Relaxed surfaces of NdAlO3 (Cmcm)

Miller indices refer to the conventional cell with roughly a = 11.9 Å, b = 6.9 Å, c = 10.2 Å. A slab's termination, or an adsorbate's site, needn't be the most stable one. Unless it was free, the lattice is the bulk crystal's, which may come from another functional.

A (100) slab (12 Al, 12 Nd and 36 O atoms), relaxed in r2SCAN:
60
Lattice="6.9639 0 0 0 10.097 0 0 0 25.8247" pbc="T T F"
O 1.315 0.863 7.772
O 1.315 4.185 7.772
O 5.649 5.912 7.772
O 5.649 9.234 7.772
Nd 3.482 0 8.145
Nd 3.482 5.048 8.145
Al 1.522 2.524 8.231
Al 5.442 7.573 8.231
O 3.323 2.524 8.389
O 3.641 7.573 8.389
Nd 0 0 9.618
Nd 0 5.048 9.618
O 0.63 2.524 9.789
O 6.334 7.573 9.789
O 4.769 0.879 9.915
Al 4.189 2.524 9.938
O 4.769 4.169 9.915
O 2.195 5.928 9.915
Al 2.775 7.573 9.938
O 2.195 9.218 9.915
Al 1.404 2.524 11.394
O 3.181 2.524 11.363
O 3.783 7.573 11.363
Al 5.56 7.573 11.394
O 1.101 0.935 11.994
O 1.101 4.114 11.994
O 5.863 5.983 11.994
O 5.863 9.162 11.994
Nd 3.482 0 12.051
Nd 3.482 5.048 12.051
Nd 0 0 13.773
O 4.583 0.935 13.831
O 4.583 4.114 13.831
Nd 0 5.048 13.773
O 2.381 5.983 13.831
O 2.381 9.162 13.831
Al 4.886 2.524 14.431
Al 2.078 7.573 14.431
O 6.663 2.524 14.462
O 0.301 7.573 14.462
O 1.287 0.879 15.91
Al 0.707 2.524 15.886
O 1.287 4.169 15.91
O 5.677 5.928 15.91
Al 6.257 7.573 15.886
O 5.677 9.218 15.91
O 4.112 2.524 16.035
O 2.852 7.573 16.035
Nd 3.482 0 16.206
Nd 3.482 5.048 16.206
O 6.804 2.524 17.436
O 0.159 7.573 17.436
Al 5.004 2.524 17.593
Al 1.96 7.573 17.593
Nd 0 0 17.68
Nd 0 5.048 17.68
O 4.797 0.863 18.053
O 4.797 4.185 18.053
O 2.167 5.912 18.053
O 2.167 9.234 18.053

A (310) slab (18 Al, 18 Nd and 54 O atoms), relaxed in r2SCAN:
90
Lattice="10.097 0 0 0 12.0635 0 0 0 25.3062" pbc="T T F"
O 0.827 3.979 8.052
O 4.221 3.979 8.052
O 0.921 0.183 8.173
O 4.127 0.183 8.173
O 0.899 7.905 8.228
O 4.15 7.905 8.228
Al 2.524 11.724 8.183
Al 2.524 8.353 8.253
Al 2.524 4.049 8.506
O 2.524 10.052 8.563
O 7.573 9.561 8.79
O 7.573 6.401 8.858
Nd 5.165 5.984 9.2
Nd 9.981 5.984 9.2
Nd 5.246 10.028 9.222
Nd 9.9 10.028 9.222
Nd 0.08 2.078 9.256
Nd 4.968 2.078 9.256
O 2.524 5.555 9.446
O 2.524 2.539 9.521
Al 7.573 7.989 9.618
O 7.573 2.051 9.764
O 5.98 11.959 10.321
O 9.165 11.959 10.321
O 5.928 4.103 10.399
O 9.218 4.103 10.399
O 6.018 8.05 10.432
O 9.128 8.05 10.432
Al 7.573 0.485 10.61
Al 7.573 3.598 10.659
Al 2.524 5.607 11.196
Al 2.524 2.463 11.281
O 0.904 10.047 11.279
O 4.144 10.047 11.279
O 0.905 6.146 11.533
O 4.144 6.146 11.533
O 0.894 1.898 11.553
O 4.154 1.898 11.553
Al 2.524 10.037 11.913
O 2.524 4.042 12.041
O 7.573 0.58 12.386
O 7.573 3.506 12.429
Nd 5.069 8.005 12.557
Nd 10.077 8.005 12.557
Nd 0 0.003 12.653
Nd 5.048 0.003 12.653
Nd 0.02 4.066 12.749
Nd 5.028 4.066 12.749
O 2.524 8.565 12.877
O 2.524 11.49 12.92
O 7.573 8.028 13.265
Al 7.573 2.034 13.394
O 5.953 5.924 13.773
O 9.192 5.924 13.773
O 5.943 10.172 13.753
O 9.203 10.172 13.753
O 5.953 2.024 14.028
O 9.193 2.024 14.028
Al 7.573 9.607 14.025
Al 7.573 6.463 14.11
Al 2.524 8.472 14.647
Al 2.524 11.585 14.696
O 0.969 4.021 14.874
O 4.079 4.021 14.874
O 0.879 7.967 14.908
O 4.169 7.967 14.908
O 0.932 0.111 14.985
O 4.117 0.111 14.985
O 2.524 10.019 15.542
Al 2.524 4.082 15.688
O 7.573 9.532 15.786
O 7.573 6.516 15.86
Nd 5.129 9.993 16.05
Nd 10.017 9.993 16.05
Nd 0.197 2.042 16.084
Nd 4.851 2.042 16.084
Nd 0.116 6.087 16.107
Nd 4.932 6.087 16.107
O 2.524 5.67 16.448
O 2.524 2.509 16.516
O 7.573 2.018 16.743
Al 7.573 8.021 16.8
Al 7.573 0.347 17.123
Al 7.573 3.718 17.054
O 5.947 4.166 17.079
O 9.198 4.166 17.079
O 5.97 11.888 17.133
O 9.176 11.888 17.133
O 5.876 8.092 17.254
O 9.27 8.092 17.254

A (010) slab (18 Al, 18 Nd and 54 O atoms), relaxed in r2SCAN:
90
Lattice="10.097 0 0 0 12.0688 0 0 0 25.3198" pbc="T T F"
O 5.865 6.034 8.073
O 9.28 6.034 8.073
Al 7.573 1.7 8.222
O 5.937 2.098 8.175
O 9.209 2.098 8.175
O 5.937 9.971 8.175
O 9.209 9.971 8.175
Al 7.573 10.369 8.222
Al 7.573 6.034 8.516
O 7.573 0 8.676
O 2.524 4.465 8.916
O 2.524 7.604 8.916
Nd 0.11 4.087 9.201
Nd 4.938 4.087 9.201
Nd 0.11 7.981 9.201
Nd 4.938 7.981 9.201
Nd 0.013 0 9.276
Nd 5.035 0 9.276
O 7.573 4.482 9.437
O 7.573 7.587 9.437
O 2.524 0 9.738
Al 2.524 6.034 9.722
O 0.902 2.083 10.312
O 4.146 2.083 10.312
O 0.902 9.986 10.312
O 4.146 9.986 10.312
O 0.924 6.034 10.499
O 4.124 6.034 10.499
Al 2.524 1.583 10.599
Al 2.524 10.486 10.599
Al 7.573 4.455 11.188
Al 7.573 7.614 11.188
O 5.959 0 11.317
O 9.187 0 11.317
O 5.958 3.91 11.547
O 9.187 3.91 11.547
O 5.958 8.159 11.547
O 9.187 8.159 11.547
Al 7.573 0 11.985
O 7.573 6.034 11.972
O 2.524 1.468 12.373
O 2.524 10.601 12.373
Nd 0 2.096 12.66
Nd 5.048 2.096 12.66
Nd 0 6.034 12.66
Nd 5.048 6.034 12.66
Nd 0 9.973 12.66
Nd 5.048 9.973 12.66
O 7.573 1.468 12.947
O 7.573 10.601 12.947
Al 2.524 0 13.335
O 2.524 6.034 13.348
O 0.91 3.91 13.773
O 4.139 3.91 13.773
O 0.91 8.159 13.773
O 4.139 8.159 13.773
O 0.91 0 14.003
O 4.138 0 14.003
Al 2.524 4.455 14.132
Al 2.524 7.614 14.132
Al 7.573 1.583 14.721
Al 7.573 10.486 14.721
O 5.973 6.034 14.821
O 9.173 6.034 14.821
O 5.951 2.083 15.007
O 9.195 2.083 15.007
O 5.951 9.986 15.007
O 9.195 9.986 15.007
O 7.573 0 15.582
Al 7.573 6.034 15.598
O 2.524 4.482 15.883
O 2.524 7.587 15.883
Nd 5.062 0 16.044
Nd 10.084 0 16.044
Nd 5.159 4.087 16.119
Nd 9.987 4.087 16.119
Nd 5.159 7.981 16.119
Nd 9.987 7.981 16.119
O 7.573 4.465 16.404
O 7.573 7.604 16.404
O 2.524 0 16.643
Al 2.524 6.034 16.804
Al 2.524 1.7 17.098
O 0.888 2.098 17.145
O 4.16 2.098 17.145
O 0.888 9.971 17.145
O 4.16 9.971 17.145
Al 2.524 10.369 17.098
O 0.817 6.034 17.247
O 4.232 6.034 17.247

A (110) slab (12 Al, 12 Nd and 36 O atoms), relaxed in r2SCAN with the first 22 atoms held:
60
Lattice="6.9669 0 0 0 10.097 0 0 0 26.2255" pbc="T T F"
Al 4.883 7.573 10.724
O 6.648 7.573 10.83
O 3.793 2.524 11.789
Al 5.558 2.524 11.894
Nd 3.448 0 12.332
Nd 3.448 5.048 12.332
O 1.298 5.97 12.313
Al 0.65 7.573 12.31
O 4.091 7.573 12.306
O 1.298 9.175 12.313
O 5.869 0.893 12.434
O 5.869 4.156 12.434
O 6.653 7.573 13.792
Al 4.887 7.573 13.885
O 2.389 0.922 14.203
O 2.389 4.127 14.203
Nd 6.961 0 14.325
Nd 6.961 5.048 14.325
O 4.566 5.97 14.448
O 4.566 9.175 14.448
Al 2.068 2.524 14.766
O 0.302 2.524 14.859
O 3.459 7.573 7.903
Al 1.766 7.573 8.174
O 5.72 0.86 8.252
O 5.72 4.188 8.252
O 1.246 5.999 8.443
O 1.246 9.147 8.443
Nd 3.553 5.101 8.463
Nd 3.553 10.045 8.463
Al 5.487 2.524 8.7
O 3.688 2.524 8.755
Nd 0.016 0.02 10.18
Nd 0.016 5.028 10.18
O 4.565 5.93 10.24
O 4.565 9.216 10.24
O 2.21 0.904 10.292
Al 2.825 2.524 10.301
O 6.332 2.524 10.288
O 2.21 4.144 10.292
O 1.138 5.966 16.193
O 1.138 9.18 16.193
O 5.721 0.892 16.323
O 5.721 4.157 16.323
Nd 3.515 0.057 16.403
O 2.866 2.524 16.357
Al 6.319 2.524 16.353
Nd 3.515 4.991 16.403
Al 1.464 7.573 16.82
O 3.221 7.573 16.905
O 0.211 2.524 17.885
Al 2.001 2.524 17.949
Nd 0.088 5.17 18.121
Al 4.462 7.573 18.114
Nd 0.088 9.975 18.121
O 4.891 5.967 18.338
O 0.55 7.573 18.306
O 4.891 9.179 18.338
O 2.242 0.844 18.355
O 2.242 4.205 18.355
